Relaxed structures from a DFT study of As on Si's site next to interstitial O in SiO2 (P3221)

They can include metastable forms and reference structures, such as a clean host or a free molecule. Learned potentials proposed many of the starting structures, and made any amorphous part.

A periodic cell (AsO97Si47, charge +1), relaxed in HSE06:
145
Lattice="-12.4556 4.3147 0 -2.4911 -12.9442 0 7.4733 4.3147 10.9336" pbc="T T T"
Si -8.652 -6.375 0.016
Si -3.722 -6.332 0.012
Si -1.197 -2.075 0.013
As -13.779 -6.188 0.298
O -4.681 -10.347 0.69
O -2.28 -6.112 0.694
O -12.183 -6.023 0.717
O -9.764 -1.842 0.714
O -4.761 -1.82 0.7
O -12.246 2.533 0.741
O -7.209 2.529 0.678
O -7.267 -6.105 0.781
O -9.759 -6.861 1.1
O -4.768 -6.811 1.137
O -12.26 -2.608 1.075
O -2.273 -2.553 1.114
O -7.255 -2.535 1.092
O -9.724 1.868 1.09
O -4.695 1.864 1.111
O -2.243 -10.842 1.637
Si -1.21 -6.611 1.796
Si -8.664 -2.264 1.817
Si -3.695 -2.28 1.819
Si -11.149 2.049 1.818
Si -6.144 2.07 1.8
Si -11.115 -6.587 1.889
Si -6.179 -6.571 1.877
Si -3.863 -10.711 2.015
O -1.73 -8.002 2.455
O -11.722 -7.926 2.507
O -9.136 -3.622 2.545
O -4.173 -3.637 2.545
O -11.587 0.643 2.472
O -6.617 0.694 2.489
O -6.64 -7.948 2.575
O -1.804 0.812 2.57
O -1.012 -5.477 2.925
O -8.5 -1.093 2.915
O -3.558 -1.113 2.929
O -6.049 3.219 2.927
O -10.991 -5.427 2.981
O -6.032 -5.433 3.006
O 1.424 -1.134 2.968
O -3.823 -9.543 3.104
Si -0.071 -4.349 3.598
Si -7.557 0.012 3.613
Si -7.6 -8.649 3.668
Si -2.653 -8.561 3.668
Si -10.042 -4.309 3.68
Si -5.118 -4.29 3.677
Si -2.659 -0.011 3.671
Si -10.108 4.293 3.672
O -3.419 -7.328 4.32
O -6.077 -3.17 4.323
O -0.996 -3.215 4.269
O -8.504 1.118 4.306
O -8.551 -7.549 4.362
O -10.982 -3.224 4.399
O 1.422 1.083 4.381
O -3.609 1.024 4.452
O -1.726 -9.343 4.723
O 0.854 -5.015 4.739
O -1.599 -0.684 4.672
O -9.097 -5.013 4.772
O -6.624 -0.652 4.752
O -9.124 3.624 4.755
O -4.206 3.57 4.789
O -4.21 -4.912 4.86
Si -1.1 -2.044 5.371
Si -8.637 2.249 5.446
Si -8.66 -6.391 5.48
Si 1.308 -6.363 5.492
Si -3.662 -6.28 5.506
Si -6.164 -2.026 5.454
Si -3.704 2.228 5.523
Si 1.281 2.266 5.472
O 0.321 -1.781 6.08
O -7.232 -6.166 6.187
O -4.726 -1.824 6.161
O -7.212 2.497 6.156
O -2.266 2.51 6.187
O 2.707 2.556 6.161
O -2.282 -6.001 6.276
O -9.753 -1.768 6.254
O -4.737 -6.934 6.518
O -2.168 -2.474 6.489
O 0.203 -6.818 6.57
O -7.243 -2.467 6.568
O 2.77 -2.539 6.579
O 0.227 1.813 6.6
O -7.258 6.13 6.586
O -4.739 1.787 6.677
Si -3.588 -2.294 7.2
Si 1.331 -2.249 7.248
Si -6.145 -6.684 7.25
Si -1.191 -6.552 7.326
Si -8.649 -2.268 7.313
Si -6.187 2.058 7.316
Si -1.198 2.054 7.308
Si 3.773 2.091 7.283
O -3.936 -3.771 7.786
O 0.799 -3.601 7.947
O -1.688 -7.936 7.984
O -9.098 -3.651 8.002
O -6.688 0.691 8.03
O -1.673 0.676 7.994
O 3.296 0.726 7.989
O -4.161 4.922 7.978
O -5.906 -5.534 8.364
O -3.48 -1.203 8.389
O 1.447 -1.096 8.37
O -6.103 3.211 8.436
O -1.069 3.208 8.428
O 3.907 3.254 8.395
O 3.963 -5.48 8.502
O -1.007 -5.443 8.481
Si -4.881 -4.433 8.889
Si 2.389 -8.629 9.114
Si -0.077 -4.293 9.109
Si -2.597 -0.049 9.097
Si 2.355 0.023 9.091
Si -7.669 0.053 9.117
Si -5.107 4.279 9.119
Si -0.123 4.318 9.111
O -5.767 -3.053 9.214
O 1.5 -7.483 9.819
O -1.019 -3.209 9.836
O 3.844 -3.181 9.814
O -3.567 1.029 9.802
O 1.402 1.119 9.784
O -6 5.414 9.824
O -1.059 5.442 9.798
O -4.11 -4.96 10.189
O 0.908 -4.946 10.209
O -1.667 -0.703 10.243
O 3.276 -0.66 10.232
O -4.18 3.558 10.22
O 0.812 3.64 10.237
O 5.78 3.598 10.239
O -6.636 -3.296 10.33
O -6.696 -0.51 10.37
Si 1.348 -6.318 10.916
Si -3.697 2.191 10.918
Si 1.287 2.259 10.92
Si -1.163 6.598 10.915

A periodic cell (AsO97Si47, net moment 1 μB), relaxed in HSE06:
145
Lattice="-12.4556 4.3147 0 -2.4911 -12.9442 0 7.4733 4.3147 10.9336" pbc="T T T"
Si -6.165 -2.055 0.008
Si -8.697 2.221 0.034
Si -1.216 -2.126 0.079
O -2.302 -6.342 0.402
O -4.771 -10.413 0.714
O -12.298 -6.022 0.667
O -9.734 -1.802 0.735
O -4.733 -1.807 0.701
O -7.286 -6.11 0.761
O -12.253 2.442 0.791
O -7.285 2.471 0.764
O -9.807 -6.822 1.026
O -2.289 -11.181 1.08
O -4.791 -6.871 1.069
O -12.255 -2.471 1.077
O -7.226 -2.504 1.134
O -9.765 1.72 1.137
O -4.771 1.794 1.079
O -2.277 -2.618 1.181
Si -1.291 -6.527 1.635
Si -3.69 -10.879 1.814
Si -6.187 -6.61 1.829
Si -11.214 -6.532 1.751
Si -3.698 -2.276 1.849
Si -8.647 -2.242 1.84
Si -6.171 2.022 1.839
Si -11.163 1.993 1.89
O -11.707 -7.898 2.445
O -6.656 -7.984 2.526
O -1.695 -7.8 2.532
O -1.367 -5.14 2.456
O -9.099 -3.618 2.548
O -4.223 -3.624 2.544
O -6.582 0.643 2.569
O -1.688 0.725 2.559
O 0.814 -3.668 2.651
O -3.502 -9.697 2.891
O -11.026 -5.391 2.875
O -3.547 -1.098 2.941
O -6.015 -5.484 2.97
O -8.518 -1.081 2.954
O 1.46 -1.132 2.965
O -6.039 3.183 2.951
Si -0.421 -4.322 3.47
Si -2.584 -8.592 3.615
Si -10.081 -4.317 3.61
Si -10.065 4.326 3.611
Si -7.601 -8.65 3.651
Si -5.103 -4.358 3.668
Si -7.549 -0.017 3.683
Si -2.629 0.015 3.659
O -11.097 -3.184 4.203
O -1.238 -3.153 4.218
O -8.535 -7.524 4.325
O -3.561 -7.562 4.371
O -6.052 -3.275 4.386
O -8.425 1.141 4.375
O -3.584 1.109 4.357
O 1.463 1.098 4.352
O -0.022 -5.445 4.561
O -1.614 -9.303 4.691
O -9.055 3.67 4.684
O -9.214 -5.031 4.757
O -4.131 -5.028 4.769
O -6.675 -0.765 4.818
O -1.704 -0.659 4.797
O -4.199 3.619 4.798
As 1.311 -6.278 5.399
O 1.895 -4.666 5.358
Si -1.216 -2.066 5.413
Si 1.328 2.285 5.435
Si -8.682 -6.383 5.454
Si -3.682 -6.403 5.48
Si -6.126 -2.117 5.503
Si -8.595 2.331 5.451
Si -3.699 2.254 5.489
O 0.265 -1.904 6.022
O -9.598 -2.423 6.077
O -4.675 -1.836 6.145
O -2.259 -6.174 6.196
O -7.259 -6.092 6.154
O -2.266 2.532 6.167
O -7.179 2.606 6.169
O 2.738 2.562 6.165
O 0.239 1.842 6.538
O -4.772 -6.849 6.577
O -2.201 -2.537 6.603
O 2.788 -2.369 6.592
O -4.741 1.77 6.624
O -7.243 6.084 6.577
O 0.324 -6.846 6.677
O -7.089 -2.621 6.693
Si 1.309 -2.221 7.212
Si -6.193 -6.56 7.275
Si -1.164 -6.549 7.306
Si -8.566 -2.466 7.309
Si -3.63 -2.27 7.298
Si -6.173 2.065 7.306
Si -1.174 2.089 7.267
Si 3.798 2.075 7.283
O -4.11 -3.62 8.037
O 0.877 -3.561 7.996
O -6.742 0.711 7.966
O -1.645 0.73 7.988
O 3.279 0.725 7.985
O -4.21 5.033 7.984
O -1.603 -7.898 8.06
O 3.843 -5.45 8.217
O -8.929 -3.744 8.206
O 1.312 -0.997 8.271
O -6.022 -5.404 8.383
O -1.033 -5.338 8.352
O -3.509 -1.083 8.386
O -6.02 3.19 8.448
O 3.97 3.225 8.399
O -1.017 3.252 8.372
Si -7.72 -0.047 9.003
Si 2.3 0.012 9.047
Si -5.082 -4.324 9.118
Si -0.078 -4.266 9.084
Si -2.582 0.028 9.096
Si -5.096 4.319 9.124
Si -0.092 4.331 9.125
Si 2.412 -8.673 9.191
O 3.689 -3.335 9.674
O 1.466 -7.519 9.799
O -6.03 -3.221 9.802
O -1.021 -3.175 9.795
O -3.528 1.12 9.809
O 1.411 1.111 9.816
O -1.059 5.409 9.825
O -6.048 5.395 9.852
O 3.197 -0.787 10.122
O -6.808 -0.744 10.142
O 0.82 -5.005 10.2
O -1.642 -0.656 10.214
O 0.822 3.628 10.248
O -4.11 3.653 10.214
O -4.199 -5.042 10.264
O 5.713 3.562 10.385
Si 3.671 -2.17 10.788
Si 1.295 -6.366 10.915
Si -6.232 -2.051 10.887
Si -1.201 -2.035 10.917
Si -3.67 2.276 10.926

A periodic cell (AsO97Si47, charge -1), relaxed in HSE06:
145
Lattice="-12.4556 4.3147 0 -2.4911 -12.9442 0 7.4733 4.3147 10.9336" pbc="T T T"
Si -6.157 -10.687 0.029
Si -8.724 -6.419 0.025
Si -3.742 -6.405 0.002
Si -6.235 -2.045 0.007
Si -8.665 2.29 0.013
O -12.243 -6.093 0.732
O -7.297 -6.118 0.704
O -9.799 -1.818 0.704
O -7.228 2.525 0.703
O -4.76 -10.382 0.77
O -2.358 -6.151 0.765
O -4.86 -1.76 0.789
O -12.292 2.412 0.829
O -2.372 -2.526 0.95
O -2.274 -11.17 1.092
O -4.839 -6.92 1.069
O -7.34 -2.558 1.062
O -12.328 -2.495 1.062
O -4.742 1.733 1.108
O -9.744 1.875 1.132
O -9.772 -6.859 1.167
Si -3.667 -10.875 1.845
Si -6.229 -6.591 1.812
Si -8.74 -2.281 1.828
Si -3.712 -2.279 1.794
Si -6.167 2.005 1.801
Si -11.193 -6.555 1.869
Si -1.233 -6.52 1.863
Si -11.152 2.028 1.904
O -11.691 -7.93 2.549
O -4.161 -3.652 2.501
O -9.23 -3.619 2.55
O -6.684 0.64 2.465
O -6.766 -7.913 2.552
O -1.628 -7.877 2.638
O -11.403 0.61 2.64
O -1.67 0.713 2.553
O -3.478 -9.722 2.949
O -6.023 -5.433 2.906
O -1.221 -5.237 2.869
O -3.472 -1.162 2.925
O -8.534 -1.121 2.924
O -11.068 -5.407 2.986
O 1.398 -1.1 2.991
O -6.005 3.11 2.959
Si -5.101 -4.329 3.62
Si -7.603 -0.019 3.614
Si -7.543 -8.758 3.677
Si -2.579 -8.618 3.702
O 1.003 -6.068 3.705
Si -9.985 -4.437 3.726
Si -2.562 -0.059 3.654
Si -10.106 4.313 3.682
As 0.084 -4.546 3.811
O -0.967 -3.133 4.151
O -6.044 -3.215 4.298
O -8.523 1.102 4.317
O -3.56 -7.542 4.388
O -8.843 -5.368 4.39
O -3.557 0.953 4.409
O 1.426 1.099 4.406
O -8.475 -7.881 4.635
O -3.954 3.493 4.623
O -6.636 -0.684 4.719
O -1.679 -9.33 4.832
O -4.194 -5.018 4.762
O -1.602 -0.712 4.76
O -9.145 3.612 4.771
O -10.615 -3.62 4.918
Si 1.289 -6.387 5.349
Si -6.193 -2.065 5.421
Si -1.137 -2.125 5.396
Si -8.559 -6.505 5.463
Si -3.659 -6.357 5.48
O 0.516 -4.7 5.465
Si -8.66 2.236 5.456
Si -3.616 2.168 5.458
Si 1.324 2.256 5.526
O -2.233 -6.068 6.148
O -4.774 -1.829 6.145
O -7.158 -6.146 6.176
O 0.227 -1.836 6.199
O -9.787 -1.61 6.156
O -2.198 2.412 6.17
O -7.23 2.482 6.151
O 2.751 2.497 6.212
O 0.21 -6.974 6.473
O -2.272 -2.6 6.458
O -7.301 -2.504 6.496
O -4.676 -6.82 6.642
O 2.741 -2.536 6.581
O -4.726 1.836 6.577
O -7.188 6.237 6.599
O 0.289 1.79 6.671
Si -1.13 -6.565 7.227
Si -3.657 -2.285 7.213
Si -8.724 -2.184 7.203
Si -6.112 -6.578 7.315
Si 1.325 -2.245 7.296
Si -1.151 2.049 7.336
Si -6.157 2.068 7.274
Si 3.846 2.107 7.322
O 3.29 -7.872 7.936
O -1.695 -7.871 8.01
O -4.144 -3.622 7.974
O -6.607 0.713 8.015
O -4.102 4.988 7.991
O -1.619 0.716 8.098
O 3.423 0.735 8.06
O 0.897 -3.518 8.168
O -0.95 -5.402 8.337
O -3.495 -1.1 8.299
O 1.476 -0.996 8.311
O -6.013 -5.419 8.435
O 3.961 -5.397 8.369
O -6.045 3.253 8.361
O -1.077 3.269 8.386
O 3.956 3.249 8.451
Si 2.439 -8.588 9.095
Si -5.07 -4.296 9.106
Si -0.099 -4.308 9.141
Si -7.579 0.01 9.097
Si -2.625 -0.02 9.116
Si 2.405 0.042 9.104
Si -5.077 4.317 9.082
Si -0.136 4.363 9.107
O 1.514 -7.509 9.847
O -6.008 -3.19 9.805
O 3.925 -3.207 9.789
O -3.601 1.054 9.817
O 1.463 1.146 9.805
O -5.989 5.447 9.769
O -1.09 5.44 9.837
O -1.118 -3.275 9.857
O -4.129 -4.968 10.229
O -6.668 -0.686 10.234
O 3.252 -0.715 10.25
O -4.171 3.597 10.194
O 0.774 3.64 10.228
O 5.915 3.655 10.18
O 0.791 -5.015 10.287
O -1.754 -0.753 10.25
Si -6.176 -2.049 10.932
Si -3.737 2.229 10.924
Si 6.283 2.258 10.906

A periodic cell (AsO97Si47, charge +1), relaxed in DD-r2SCAN (41.7% exact exchange):
145
Lattice="-12.2604 4.2471 0 -2.4521 -12.7414 0 7.3562 4.2471 10.7833" pbc="T T T"
Si -8.516 -6.255 0.011
Si -3.654 -6.218 0.007
Si -1.169 -2.02 0.011
As -13.563 -6.085 0.301
O -2.206 -6.014 0.65
O -7.058 2.507 0.639
O -4.577 -10.189 0.655
O -11.976 -5.953 0.686
O -7.114 -6.01 0.724
O -9.573 -1.816 0.669
O -4.644 -1.783 0.653
O -12.008 2.487 0.691
O -9.572 -6.761 1.118
O -4.654 -6.716 1.149
O -12.033 -2.576 1.103
O -7.099 -2.493 1.113
O -2.194 -2.513 1.135
O -9.526 1.836 1.122
O -4.589 1.826 1.129
O -2.189 -10.672 1.636
Si -6.076 -6.495 1.843
Si -1.19 -6.525 1.778
Si -8.521 -2.256 1.792
Si -3.629 -2.267 1.791
Si -10.965 1.993 1.797
Si -6.043 2.015 1.778
Si -10.94 -6.512 1.866
Si -3.8 -10.575 1.986
O -1.743 -7.906 2.4
O -11.429 0.593 2.412
O -6.55 0.641 2.414
O -6.567 -7.869 2.493
O -11.563 -7.844 2.45
O -9.015 -3.617 2.471
O -4.133 -3.627 2.462
O -1.789 0.745 2.498
O -1.032 -5.42 2.923
O -8.4 -1.122 2.917
O -3.532 -1.14 2.93
O -5.979 3.118 2.934
O -10.853 -5.379 2.972
O -5.966 -5.391 2.993
O 1.367 -1.154 2.964
O -3.796 -9.44 3.091
Si -7.512 -8.511 3.617
Si -2.655 -8.428 3.621
Si -0.105 -4.277 3.555
Si -9.919 -4.242 3.627
Si -5.065 -4.23 3.616
Si -7.471 0.006 3.564
Si -2.652 -0.011 3.624
Si -9.983 4.222 3.63
O -3.425 -7.191 4.229
O -6.003 -3.087 4.217
O -1.014 -3.117 4.171
O -8.402 1.129 4.218
O -8.45 -7.385 4.255
O -10.843 -3.126 4.288
O -3.585 1.067 4.337
O 1.365 1.097 4.298
O -1.727 -9.156 4.696
O -8.99 -4.891 4.75
O 0.801 -4.892 4.721
O -6.539 -0.606 4.716
O -1.62 -0.631 4.67
O -9.008 3.599 4.73
O -4.163 -4.8 4.813
O -4.162 3.575 4.768
Si -1.078 -1.991 5.305
Si -8.517 -6.269 5.403
Si -3.594 -6.158 5.428
Si 1.297 -6.241 5.415
Si -6.053 -1.98 5.37
Si -8.493 2.228 5.376
Si -3.635 2.226 5.442
Si 1.269 2.254 5.402
O -4.604 -1.801 6.031
O 0.358 -1.753 5.963
O -7.056 2.452 6.037
O 2.711 2.52 6.037
O -7.075 -6.075 6.058
O -2.185 -5.911 6.127
O -9.551 -1.74 6.119
O -2.185 2.473 6.061
O -4.61 -6.802 6.485
O 0.255 -6.723 6.527
O -2.084 -2.455 6.45
O 2.768 -2.504 6.531
O -7.083 -2.444 6.501
O -7.1 6.024 6.533
O -4.618 1.761 6.615
O 0.27 1.793 6.559
Si -3.52 -2.285 7.103
Si -6.04 -6.593 7.156
Si -1.16 -6.473 7.219
Si -8.498 -2.258 7.204
Si 1.317 -2.239 7.15
Si -6.074 2.002 7.213
Si -1.172 2.008 7.211
Si 3.724 2.034 7.182
O -3.904 -3.749 7.66
O -1.695 -7.847 7.833
O 0.762 -3.589 7.802
O 3.214 0.671 7.837
O -4.114 4.81 7.842
O -8.978 -3.632 7.857
O -6.59 0.637 7.886
O -1.672 0.633 7.853
O -5.861 -5.468 8.289
O -3.455 -1.218 8.3
O 1.387 -1.119 8.292
O -6.03 3.124 8.349
O -1.093 3.131 8.349
O 3.821 3.161 8.316
O -1.026 -5.394 8.392
O 3.882 -5.43 8.404
Si -4.845 -4.359 8.778
Si 2.324 -8.493 8.988
Si -0.111 -4.227 8.981
Si -7.564 0.043 8.986
Si -2.592 -0.045 8.97
Si 2.285 0.02 8.964
Si -5.057 4.215 8.994
Si -0.156 4.258 8.985
O -5.726 -2.986 9.068
O 1.446 -7.326 9.642
O 3.769 -3.103 9.644
O -3.551 1.051 9.632
O 1.354 1.14 9.616
O -5.94 5.371 9.645
O -1.067 5.406 9.632
O -1.041 -3.119 9.655
O -4.085 -4.837 10.088
O 0.858 -4.829 10.106
O -1.68 -0.652 10.14
O 3.199 -0.617 10.12
O -4.149 3.543 10.125
O 0.772 3.624 10.126
O 5.663 3.585 10.139
O -6.566 -3.223 10.18
O -6.614 -0.49 10.248
Si 1.33 -6.2 10.766
Si -3.638 2.176 10.772
Si 1.277 2.249 10.768
Si -1.139 6.525 10.771

A periodic cell (AsO97Si47, net moment 1 μB), relaxed in DD-r2SCAN (41.7% exact exchange):
145
Lattice="-12.2604 4.2471 0 -2.4521 -12.7414 0 7.3562 4.2471 10.7833" pbc="T T T"
Si -6.036 -2 0.017
Si -8.531 2.207 0.04
Si -1.171 -2.067 0.09
O -2.205 -6.243 0.355
O -12.03 -5.929 0.606
O -4.623 -10.248 0.667
O -7.093 -6.002 0.706
O -9.521 -1.762 0.691
O -4.591 -1.787 0.66
O -11.995 2.409 0.744
O -7.104 2.434 0.718
O -2.178 -10.988 1.123
O -4.643 -6.763 1.103
O -9.576 -6.707 1.067
O -12.006 -2.432 1.104
O -4.624 1.764 1.107
O -2.172 -2.579 1.221
O -7.051 -2.458 1.165
O -9.547 1.69 1.167
Si -1.246 -6.458 1.611
Si -11.005 -6.443 1.726
Si -3.601 -10.727 1.8
Si -6.057 -6.521 1.809
Si -3.61 -2.264 1.834
Si -8.484 -2.219 1.821
Si -6.039 1.967 1.817
Si -10.958 1.947 1.873
O -11.526 -7.805 2.375
O -1.673 -7.746 2.45
O -6.564 -7.89 2.458
O -1.368 -5.116 2.471
O -8.965 -3.594 2.479
O -4.159 -3.609 2.484
O -6.478 0.588 2.5
O -1.667 0.671 2.49
O 0.788 -3.638 2.596
O -3.472 -9.586 2.912
O -10.879 -5.329 2.869
O -3.509 -1.114 2.944
O -5.935 -5.43 2.973
O -8.4 -1.09 2.955
O 1.432 -1.137 2.964
O -5.947 3.091 2.952
Si -0.434 -4.257 3.436
Si -7.49 -8.514 3.605
Si -2.564 -8.452 3.572
Si -5.044 -4.279 3.627
Si -9.937 -4.245 3.563
Si -7.444 -0.001 3.637
Si -2.599 0.017 3.614
Si -9.919 4.277 3.563
O -10.917 -3.083 4.124
O -1.242 -3.072 4.14
O -8.416 -7.378 4.239
O 1.424 1.143 4.247
O -3.516 -7.372 4.26
O -5.979 -3.163 4.282
O -3.533 1.133 4.272
O -8.291 1.198 4.263
O 0.004 -5.293 4.568
O -1.614 -9.099 4.689
O -9.082 -4.923 4.722
O -8.925 3.683 4.667
O -4.1 -4.893 4.766
O -6.593 -0.697 4.805
O -1.681 -0.612 4.768
O -4.13 3.609 4.768
As 1.311 -6.149 5.328
O 2.002 -4.584 5.31
Si -1.179 -2.016 5.345
Si -8.526 -6.265 5.383
Si -3.613 -6.271 5.413
Si -6.019 -2.052 5.431
Si -3.612 2.246 5.421
Si -8.433 2.339 5.378
Si 1.328 2.281 5.367
O 0.31 -1.881 5.909
O -7.094 -5.992 6.04
O -9.42 -2.388 5.982
O -4.561 -1.801 6.038
O 2.753 2.534 6.049
O -2.187 -6.065 6.096
O -2.169 2.501 6.057
O -7.009 2.58 6.058
O -4.652 -6.76 6.522
O -2.121 -2.495 6.549
O 2.797 -2.314 6.535
O 0.298 1.806 6.495
O -7.077 5.99 6.53
O 0.364 -6.708 6.611
O -6.938 -2.586 6.627
O -4.61 1.751 6.572
Si 1.313 -2.21 7.116
Si -6.08 -6.485 7.179
Si -1.127 -6.464 7.214
Si -8.415 -2.465 7.216
Si -3.559 -2.254 7.205
Si -6.053 2.016 7.211
Si -1.128 2.031 7.176
Si 3.756 2.021 7.189
O 0.856 -3.56 7.843
O -6.649 0.663 7.818
O -1.631 0.671 7.841
O 3.205 0.671 7.833
O -4.166 4.908 7.839
O -1.583 -7.823 7.911
O -4.062 -3.604 7.898
O -8.794 -3.755 8.064
O 3.771 -5.416 8.15
O 1.272 -1.031 8.205
O -5.941 -5.368 8.313
O -1.031 -5.301 8.299
O -3.474 -1.103 8.316
O 3.883 3.127 8.339
O -1.009 3.151 8.312
O -5.946 3.102 8.379
Si -7.613 -0.05 8.881
Si 2.247 0.009 8.928
Si -5.021 -4.261 9.001
Si -0.085 -4.199 8.966
Si -2.558 0.03 8.975
Si -5.04 4.254 9.006
Si -0.096 4.26 9.007
Si 2.358 -8.544 9.078
O 3.617 -3.25 9.516
O 1.439 -7.358 9.627
O -5.961 -3.142 9.64
O -1.009 -3.077 9.625
O -3.483 1.151 9.639
O 1.375 1.133 9.652
O -5.974 5.358 9.688
O -1.048 5.364 9.658
O -6.705 -0.693 10.038
O 3.143 -0.735 10.024
O 0.808 -4.878 10.107
O -1.629 -0.6 10.117
O -4.065 3.645 10.12
O -4.142 -4.923 10.167
O 0.812 3.616 10.154
O 5.607 3.549 10.3
Si 3.643 -2.116 10.645
Si -6.104 -1.995 10.741
Si 1.311 -6.241 10.769
Si -1.146 -1.972 10.772
Si -3.587 2.27 10.78

A periodic cell (AsO97Si47, charge -1), relaxed in DD-r2SCAN (41.7% exact exchange):
145
Lattice="-12.2604 4.2471 0 -2.4521 -12.7414 0 7.3562 4.2471 10.7833" pbc="T T T"
Si -6.058 -10.482 0.016
Si -8.585 -6.27 0.035
Si -13.43 -6.222 0.004
Si -6.142 -1.983 0.005
Si -8.524 2.29 0.012
O -4.65 -10.209 0.719
O -12.01 -5.977 0.692
O -7.146 -6 0.67
O -2.281 -6.033 0.699
O -9.622 -1.756 0.667
O -4.746 -1.74 0.735
O -7.073 2.5 0.652
O -12.047 2.401 0.751
O -2.282 -2.473 0.981
O -2.198 -10.976 1.122
O -4.725 -6.8 1.09
O -12.106 -2.475 1.088
O -7.202 -2.511 1.079
O -4.629 1.686 1.105
O -9.58 -6.745 1.193
O -9.546 1.853 1.159
Si -3.612 -10.726 1.82
Si -11.014 -6.471 1.848
Si -6.127 -6.502 1.794
Si -1.224 -6.439 1.831
Si -8.612 -2.253 1.804
Si -3.648 -2.268 1.768
Si -6.06 1.94 1.759
Si -10.975 1.989 1.866
O -4.118 -3.643 2.429
O -6.619 0.581 2.368
O -11.545 -7.847 2.467
O -6.692 -7.829 2.473
O -9.149 -3.588 2.467
O -1.677 0.649 2.461
O -1.67 -7.794 2.554
O -11.282 0.576 2.554
O -5.955 -5.388 2.92
O -1.241 -5.199 2.869
O -3.465 -1.186 2.927
O -8.431 -1.144 2.937
O -3.481 -9.619 2.965
O -10.919 -5.376 3.003
O 1.338 -1.116 2.984
O -5.919 2.992 2.951
Si -7.456 -8.631 3.622
Si -5.047 -4.258 3.578
Si -2.554 -0.065 3.596
Si -7.511 -0.011 3.558
Si -9.984 4.251 3.628
Si -2.595 -8.484 3.656
O 0.971 -5.974 3.657
As 0.055 -4.478 3.749
Si -9.845 -4.375 3.682
O -0.974 -3.079 4.083
O -5.965 -3.11 4.202
O -8.413 1.136 4.21
O -3.553 -7.383 4.305
O -8.672 -5.241 4.341
O -3.519 0.987 4.306
O 1.367 1.129 4.302
O -8.403 -7.737 4.524
O -3.916 3.493 4.61
O -4.153 -4.89 4.746
O -1.602 -0.678 4.715
O -6.539 -0.611 4.679
O -9.031 3.603 4.738
O -1.686 -9.135 4.799
O -10.448 -3.557 4.868
Si 1.291 -6.262 5.282
Si -1.103 -2.077 5.322
Si -6.07 -1.987 5.34
Si -8.402 -6.392 5.381
Si -3.591 -6.228 5.414
O 0.519 -4.596 5.376
Si -8.509 2.232 5.373
Si -3.541 2.159 5.386
Si 1.311 2.252 5.443
O -6.98 -6.093 6.046
O -2.144 -5.97 6.014
O -4.637 -1.776 6.016
O -9.575 -1.55 6.03
O -2.11 2.377 6.047
O -7.065 2.452 6.017
O 0.281 -1.794 6.062
O 2.754 2.468 6.072
O 0.266 -6.822 6.448
O -2.181 -2.554 6.421
O -7.128 -2.435 6.444
O 2.753 -2.492 6.524
O -4.601 1.804 6.529
O -7.026 6.166 6.545
O -4.537 -6.7 6.616
O 0.336 1.769 6.617
Si -1.105 -6.463 7.138
Si -3.585 -2.259 7.12
Si -8.567 -2.148 7.099
Si -5.993 -6.499 7.228
Si 1.322 -2.227 7.189
Si -6.047 2.022 7.17
Si -1.114 1.999 7.238
Si 3.796 2.074 7.212
O -4.116 -3.594 7.825
O -9.036 -3.529 7.769
O -1.693 -7.773 7.864
O -6.532 0.672 7.868
O -1.611 0.664 7.949
O 3.345 0.707 7.912
O -4.039 4.87 7.871
O 0.86 -3.501 8.016
O -3.469 -1.115 8.238
O 1.428 -1.011 8.229
O -0.991 -5.33 8.272
O 3.868 -5.343 8.302
O -5.979 3.18 8.272
O -1.084 3.186 8.308
O -5.96 -5.355 8.351
O 3.86 3.19 8.353
Si 2.369 -8.425 8.947
Si -5.031 -4.213 8.98
Si -0.138 -4.217 9.022
Si -7.494 0.027 8.975
Si -2.614 -0.001 8.998
Si 2.333 0.062 8.973
Si -5.037 4.267 8.963
Si -0.165 4.308 8.982
O 1.463 -7.307 9.635
O -5.947 -3.082 9.637
O 3.824 -3.098 9.61
O -3.572 1.111 9.635
O 1.393 1.18 9.622
O -5.937 5.431 9.574
O -1.132 -3.144 9.681
O -1.107 5.407 9.664
O -4.1 -4.836 10.123
O -6.594 -0.613 10.139
O 3.166 -0.64 10.147
O -4.175 3.602 10.124
O 0.733 3.639 10.128
O 5.78 3.666 10.068
O 0.73 -4.873 10.2
O -1.764 -0.668 10.172
Si 6.189 2.269 10.742
Si 3.671 -2.017 10.779
Si -3.687 2.232 10.782
